Relaxed structures: Fd-3m YIr2(110) on Pnma GeS(001)

2 cells of YIr2(110) on 2 of GeS(001), with [001] along [010]; the film is strained by −1.0% and −4.1% in the plane and +2.7% along its normal. The learned potential PET-MAD placed the film on the substrate, for up to three pairs of terminations. DFT then relaxed up to 6 Å on each side of the interface, with the rest of the substrate held and the rest of the film rigid, and the same atoms of each slab alone.

The strained slab of Fd-3m YIr2(110) alone (40 Ir and 20 Y atoms), relaxed in r2SCAN+rVV10:
60
Lattice="7.2042 0 0 0 10.5188 0 0 0 25.6" pbc="T T F"
Ir 0.932 2.406 6.793
Ir 4.238 5.039 6.792
Ir 0.931 7.666 6.793
Ir 4.238 10.299 6.792
Y 3.57 2.408 7.799
Y 1.6 5.037 7.8
Y 3.57 7.668 7.799
Y 1.6 10.296 7.8
Ir 6.188 3.723 7.948
Ir 6.188 8.982 7.947
Ir 6.186 1.093 7.951
Ir 6.186 6.352 7.951
Ir 0.784 2.409 9.374
Ir 4.384 5.037 9.373
Ir 0.784 7.668 9.374
Ir 4.385 10.296 9.373
Y 5.276 2.408 10.639
Y 7.097 5.038 10.639
Y 5.276 7.667 10.639
Y 7.097 10.297 10.639
Ir 2.584 1.093 10.676
Ir 2.585 3.722 10.679
Ir 2.584 6.352 10.677
Ir 2.585 8.982 10.679
Ir 0.783 2.41 12.064
Ir 4.387 5.038 12.061
Ir 0.783 7.67 12.064
Ir 4.387 10.297 12.061
Ir 6.186 1.093 13.429
Y 3.491 2.411 13.43
Ir 6.187 3.725 13.43
Y 1.679 5.04 13.43
Ir 6.186 6.353 13.429
Y 3.491 7.67 13.43
Ir 6.187 8.984 13.43
Y 1.679 10.3 13.43
Ir 0.784 2.408 14.805
Ir 4.387 5.039 14.806
Ir 0.784 7.667 14.805
Ir 4.387 10.298 14.806
Ir 2.582 1.091 16.144
Y 5.281 2.408 16.092
Ir 2.588 3.721 16.148
Y 7.091 5.037 16.092
Ir 2.582 6.35 16.144
Y 5.281 7.667 16.092
Ir 2.588 8.981 16.148
Y 7.091 10.296 16.092
Ir 0.848 2.41 17.584
Ir 4.327 5.036 17.581
Ir 0.848 7.669 17.584
Ir 4.327 10.296 17.581
Ir 6.186 1.092 18.675
Ir 6.19 3.722 18.677
Ir 6.186 6.352 18.675
Ir 6.19 8.982 18.677
Y 3.628 2.412 18.808
Y 1.543 5.043 18.807
Y 3.628 7.672 18.808
Y 1.543 10.303 18.807

The interface (40 Ge, 40 Ir, 40 S and 20 Y atoms), relaxed in r2SCAN+rVV10:
140
Lattice="7.2042 0 0 0 10.5188 0 0 0 50.4" pbc="T T F"
Ge 2.708 0.469 7.159
Ge 6.31 0.469 7.159
S 0.908 1.477 8.429
S 4.51 1.477 8.429
S 2.705 8.924 8.443
S 6.307 8.924 8.443
Ge 0.899 3.919 8.918
Ge 4.501 3.919 8.918
Ge 0.903 9.251 10.038
Ge 4.505 9.251 10.038
S 2.7 3.632 10.496
S 6.302 3.632 10.496
S 0.902 6.888 10.621
S 4.505 6.888 10.621
Ge 2.708 1.262 11.225
Ge 6.31 1.262 11.225
Ge 2.705 6.58 12.213
Ge 6.307 6.58 12.213
S 0.909 1.608 12.812
S 4.511 1.608 12.812
S 2.702 8.924 12.921
S 6.304 8.924 12.921
Ge 0.9 3.96 13.469
Ge 4.503 3.96 13.469
Ge 0.9 9.219 14.516
Ge 4.503 9.219 14.516
S 2.702 3.664 15.065
S 6.304 3.664 15.065
S 0.9 6.854 15.125
S 4.503 6.854 15.125
Ge 2.702 1.299 15.674
Ge 6.304 1.299 15.674
Ge 2.702 6.559 16.721
Ge 6.304 6.559 16.721
S 0.9 1.595 17.269
S 4.503 1.595 17.269
S 2.702 8.924 17.33
S 6.304 8.924 17.33
Ge 0.9 3.96 17.879
Ge 4.503 3.96 17.879
Ge 0.9 9.219 18.925
Ge 4.503 9.219 18.925
S 2.702 3.664 19.474
S 6.304 3.664 19.474
S 0.9 6.854 19.535
S 4.503 6.854 19.535
Ge 2.702 1.299 20.083
Ge 6.304 1.299 20.083
Ge 2.702 6.559 21.13
Ge 6.304 6.559 21.13
S 0.9 1.595 21.679
S 4.503 1.595 21.679
S 2.702 8.924 21.739
S 6.304 8.924 21.739
Ge 0.9 3.96 22.288
Ge 4.503 3.96 22.288
Ge 0.9 9.219 23.335
Ge 4.503 9.219 23.335
S 2.708 3.661 23.896
S 6.31 3.66 23.893
S 0.8 6.988 24.132
Ge 2.753 1.264 24.209
Ge 6.325 1.258 24.172
S 4.43 6.934 24.325
S 0.93 1.164 25.718
S 4.587 1.184 25.783
Ge 2.526 6.482 25.752
Ge 6.227 6.542 25.895
S 2.59 8.766 26.895
S 6.186 8.83 26.911
Ge 1.064 2.848 27.373
Ge 4.807 2.707 27.596
S 4.277 6.185 28.092
S 2.834 1.434 28.403
Ge 0.797 8.838 28.354
Ge 4.356 8.42 28.601
S 6.669 1.577 28.66
S 0.635 6.497 28.973
Ge 5.761 5.376 29.642
Ge 2.602 3.004 30.065
Y 1.937 0.096 30.837
Ir 4.508 9.318 30.852
Y 7.017 2.741 31.128
Y 1.978 5.513 31.13
Ir 4.506 4.015 31.233
Y 7.088 8.024 31.206
Ir 4.46 1.356 31.348
Ir 4.536 6.732 31.359
Ir 2.729 8.148 32.441
Ir 6.206 0.004 32.491
Ir 2.607 2.679 32.558
Ir 6.263 5.356 32.608
Ir 0.948 6.683 33.746
Ir 0.813 1.383 33.753
Y 3.511 0.124 33.867
Y 5.365 2.721 33.918
Ir 0.888 4.054 33.925
Y 3.564 5.331 33.93
Y 5.37 7.992 33.941
Ir 0.874 9.306 33.931
Ir 6.228 0.084 35.192
Ir 2.647 2.692 35.245
Ir 6.299 5.409 35.226
Ir 2.679 7.995 35.209
Y 1.778 0.096 36.606
Ir 4.474 1.41 36.606
Y 7.17 2.726 36.606
Ir 4.472 4.038 36.605
Y 1.778 5.356 36.606
Ir 4.474 6.67 36.606
Y 7.17 7.985 36.606
Ir 4.472 9.298 36.605
Ir 6.276 0.094 37.966
Ir 2.672 2.725 37.969
Ir 6.276 5.353 37.966
Ir 2.672 7.985 37.969
Y 3.565 0.094 39.369
Ir 0.873 1.408 39.365
Y 5.379 2.724 39.369
Ir 0.87 4.037 39.364
Y 3.565 5.354 39.369
Ir 0.873 6.668 39.365
Y 5.379 7.983 39.369
Ir 0.87 9.297 39.364
Ir 6.267 0.095 40.658
Ir 2.677 2.721 40.663
Ir 6.267 5.355 40.658
Ir 2.677 7.98 40.663
Ir 4.471 1.405 42.059
Ir 4.479 4.035 42.052
Ir 4.471 6.664 42.059
Ir 4.479 9.295 42.052
Y 1.857 0.09 42.227
Y 7.088 2.718 42.228
Y 1.857 5.35 42.227
Y 7.088 7.978 42.228
Ir 6.42 0.087 43.239
Ir 2.537 2.724 43.243
Ir 6.42 5.346 43.239
Ir 2.537 7.983 43.243

The strained slab of Fd-3m YIr2(110) alone (40 Ir and 20 Y atoms), relaxed in r2SCAN+rVV10:
60
Lattice="7.2042 0 0 0 10.5188 0 0 0 25.6" pbc="T T F"
Y 1.934 0.098 6.833
Ir 4.501 1.413 6.839
Y 7.071 2.728 6.833
Ir 4.503 4.042 6.836
Y 1.935 5.358 6.831
Ir 4.502 6.672 6.838
Y 7.072 7.987 6.833
Ir 4.503 9.302 6.837
Ir 6.31 0.099 8.041
Ir 2.696 2.73 8.043
Ir 6.309 5.357 8.041
Ir 2.696 7.988 8.042
Ir 0.902 1.412 9.421
Ir 0.899 4.042 9.424
Ir 0.901 6.671 9.42
Ir 0.899 9.301 9.423
Y 3.6 0.098 9.513
Y 5.404 2.728 9.513
Y 3.6 5.358 9.512
Y 5.405 7.987 9.513
Ir 6.273 0.099 10.757
Ir 2.732 2.728 10.758
Ir 6.272 5.359 10.757
Ir 2.732 7.988 10.758
Y 1.807 0.101 12.173
Ir 4.503 1.415 12.173
Y 7.199 2.73 12.173
Ir 4.501 4.043 12.172
Y 1.807 5.36 12.173
Ir 4.503 6.674 12.173
Y 7.199 7.99 12.173
Ir 4.501 9.302 12.172
Ir 6.305 0.098 13.533
Ir 2.701 2.73 13.536
Ir 6.305 5.358 13.533
Ir 2.701 7.989 13.536
Y 3.594 0.099 14.936
Ir 0.902 1.413 14.932
Y 5.408 2.728 14.936
Ir 0.899 4.042 14.931
Y 3.594 5.358 14.936
Ir 0.902 6.672 14.932
Y 5.408 7.987 14.936
Ir 0.899 9.301 14.931
Ir 6.296 0.1 16.225
Ir 2.706 2.725 16.23
Ir 6.296 5.359 16.225
Ir 2.706 7.985 16.23
Ir 4.5 1.409 17.626
Ir 4.508 4.04 17.619
Ir 4.5 6.668 17.626
Ir 4.508 9.299 17.619
Y 1.886 0.095 17.794
Y 7.117 2.723 17.795
Y 1.886 5.354 17.794
Y 7.117 7.982 17.795
Ir 6.45 0.091 18.806
Ir 2.566 2.728 18.81
Ir 6.45 5.35 18.806
Ir 2.566 7.988 18.81

The interface (40 Ge, 40 Ir, 40 S and 20 Y atoms), relaxed in r2SCAN+rVV10:
140
Lattice="7.2042 0 0 0 10.5188 0 0 0 50.4" pbc="T T F"
Ge 2.708 0.469 7.102
Ge 6.31 0.469 7.102
S 0.908 1.477 8.372
S 4.51 1.477 8.372
S 2.705 8.924 8.386
S 6.307 8.924 8.386
Ge 0.899 3.919 8.861
Ge 4.501 3.919 8.861
Ge 0.903 9.251 9.981
Ge 4.505 9.251 9.981
S 2.7 3.632 10.439
S 6.302 3.632 10.439
S 0.902 6.888 10.564
S 4.505 6.888 10.564
Ge 2.708 1.262 11.168
Ge 6.31 1.262 11.168
Ge 2.705 6.58 12.156
Ge 6.307 6.58 12.156
S 0.909 1.608 12.755
S 4.511 1.608 12.755
S 2.702 8.924 12.864
S 6.304 8.924 12.864
Ge 0.9 3.96 13.412
Ge 4.503 3.96 13.412
Ge 0.9 9.219 14.459
Ge 4.503 9.219 14.459
S 2.702 3.664 15.008
S 6.304 3.664 15.008
S 0.9 6.854 15.068
S 4.503 6.854 15.068
Ge 2.702 1.299 15.617
Ge 6.304 1.299 15.617
Ge 2.702 6.559 16.664
Ge 6.304 6.559 16.664
S 0.9 1.595 17.212
S 4.503 1.595 17.212
S 2.702 8.924 17.273
S 6.304 8.924 17.273
Ge 0.9 3.96 17.822
Ge 4.503 3.96 17.822
Ge 0.9 9.219 18.868
Ge 4.503 9.219 18.868
S 2.702 3.664 19.417
S 6.304 3.664 19.417
S 0.9 6.854 19.478
S 4.503 6.854 19.478
Ge 2.702 1.299 20.026
Ge 6.304 1.299 20.026
Ge 2.702 6.559 21.073
Ge 6.304 6.559 21.073
S 0.9 1.595 21.622
S 4.503 1.595 21.622
S 2.702 8.924 21.682
S 6.304 8.924 21.682
Ge 0.9 3.96 22.231
Ge 4.503 3.96 22.231
Ge 0.9 9.219 23.278
Ge 4.503 9.219 23.278
S 2.695 3.63 23.833
S 6.298 3.686 23.848
S 0.904 6.886 23.843
S 4.509 6.876 23.897
Ge 2.596 1.243 24.385
Ge 6.332 1.349 24.421
Ge 2.679 6.522 25.45
Ge 6.351 6.548 25.458
S 4.425 1.374 25.918
S 0.853 1.519 26.083
S 2.691 8.892 26.217
S 6.364 8.911 26.279
Ge 3.571 3.106 27.23
Ge 0.874 3.52 27.562
S 4.53 6.573 27.772
Ge 4.511 8.979 27.786
Ge 1.012 9.443 27.912
S 0.817 6.516 28.046
S 5.493 3.401 28.453
S 2.825 1.537 28.901
Ge 2.795 6.007 29.087
Ge 6.202 5.537 29.343
Ir 1.171 7.979 29.91
Ir 1.197 2.869 29.965
Y 4.053 2.845 30.956
Y 1.922 0.215 31.082
Y 3.93 8.123 31.148
Ir 6.582 1.505 31.345
Ir 6.559 9.471 31.338
Ir 6.559 4.172 31.416
Ir 6.453 6.824 31.364
Y 1.91 5.411 31.568
Ir 4.688 0.224 32.562
Ir 1.091 8.126 32.639
Ir 1.054 2.815 32.747
Ir 4.728 5.489 32.706
Ir 2.883 9.427 33.922
Y 0.215 0.223 33.982
Ir 2.899 1.525 33.98
Y 5.531 2.82 33.999
Ir 2.883 4.148 34.025
Ir 2.885 6.798 34.046
Y 5.561 8.153 34.005
Y 0.154 5.481 34.115
Ir 1.049 8.12 35.322
Ir 4.686 0.21 35.352
Ir 1.066 2.824 35.363
Ir 4.679 5.482 35.382
Y 1.981 0.212 36.736
Ir 6.487 1.525 36.736
Y 3.793 2.842 36.737
Ir 6.489 4.156 36.736
Y 1.981 5.472 36.736
Ir 6.487 6.784 36.736
Y 3.793 8.101 36.737
Ir 6.489 9.415 36.736
Ir 4.681 0.211 38.103
Ir 1.092 2.839 38.07
Ir 4.681 5.47 38.103
Ir 1.092 8.098 38.07
Y 0.198 0.209 39.447
Y 5.563 2.839 39.442
Y 0.198 5.469 39.447
Y 5.563 8.098 39.442
Ir 2.885 1.516 39.477
Ir 2.889 4.158 39.479
Ir 2.885 6.776 39.477
Ir 2.889 9.417 39.479
Ir 1.079 2.84 40.74
Ir 1.079 8.099 40.74
Ir 4.633 0.206 40.912
Ir 4.633 5.466 40.912
Ir 6.506 1.508 42.038
Ir 6.501 4.163 42.04
Ir 6.506 6.767 42.038
Ir 6.501 9.422 42.04
Y 1.875 0.205 42.32
Y 3.919 2.835 42.262
Y 1.875 5.465 42.32
Y 3.919 8.094 42.262
Ir 1.262 2.835 43.322
Ir 1.262 8.094 43.322

The strained slab of Fd-3m YIr2(110) alone (40 Ir and 20 Y atoms), relaxed in r2SCAN+rVV10:
60
Lattice="7.2042 0 0 0 10.5188 0 0 0 26.88" pbc="T T F"
Ir 1.18 2.911 6.843
Ir 1.18 8.17 6.843
Y 1.734 0.281 7.836
Y 1.734 5.541 7.836
Y 3.761 2.911 7.99
Y 3.761 8.171 7.99
Ir 6.38 1.593 8.101
Ir 6.38 4.229 8.101
Ir 6.38 6.853 8.101
Ir 6.38 9.488 8.101
Ir 4.539 0.281 9.3
Ir 4.539 5.541 9.3
Ir 0.954 2.91 9.429
Ir 0.954 8.17 9.429
Y 0.09 0.282 10.712
Ir 2.762 1.593 10.713
Y 5.457 2.912 10.723
Ir 2.761 4.231 10.711
Y 0.09 5.541 10.712
Ir 2.762 6.852 10.713
Y 5.457 8.171 10.723
Ir 2.761 9.49 10.711
Ir 4.595 0.281 12.041
Ir 4.595 5.541 12.041
Ir 0.938 2.912 12.074
Ir 0.939 8.171 12.075
Y 1.86 0.283 13.447
Ir 6.366 1.595 13.447
Y 3.672 2.913 13.447
Ir 6.368 4.227 13.447
Y 1.86 5.543 13.447
Ir 6.366 6.855 13.447
Y 3.672 8.172 13.447
Ir 6.368 9.486 13.447
Ir 4.56 0.282 14.814
Ir 0.971 2.91 14.781
Ir 4.56 5.541 14.814
Ir 0.971 8.169 14.781
Y 0.078 0.28 16.158
Ir 2.764 1.587 16.188
Y 5.442 2.91 16.153
Ir 2.769 4.229 16.189
Y 0.078 5.54 16.158
Ir 2.764 6.847 16.188
Y 5.442 8.169 16.153
Ir 2.769 9.488 16.189
Ir 0.958 2.911 17.451
Ir 0.958 8.17 17.451
Ir 4.512 0.277 17.623
Ir 4.512 5.537 17.623
Ir 6.385 1.579 18.749
Ir 6.385 6.838 18.749
Ir 6.38 4.234 18.751
Ir 6.38 9.493 18.751
Y 1.754 0.276 19.031
Y 3.798 2.906 18.973
Y 1.754 5.535 19.031
Y 3.798 8.165 18.973
Ir 1.142 2.906 20.033
Ir 1.142 8.165 20.033
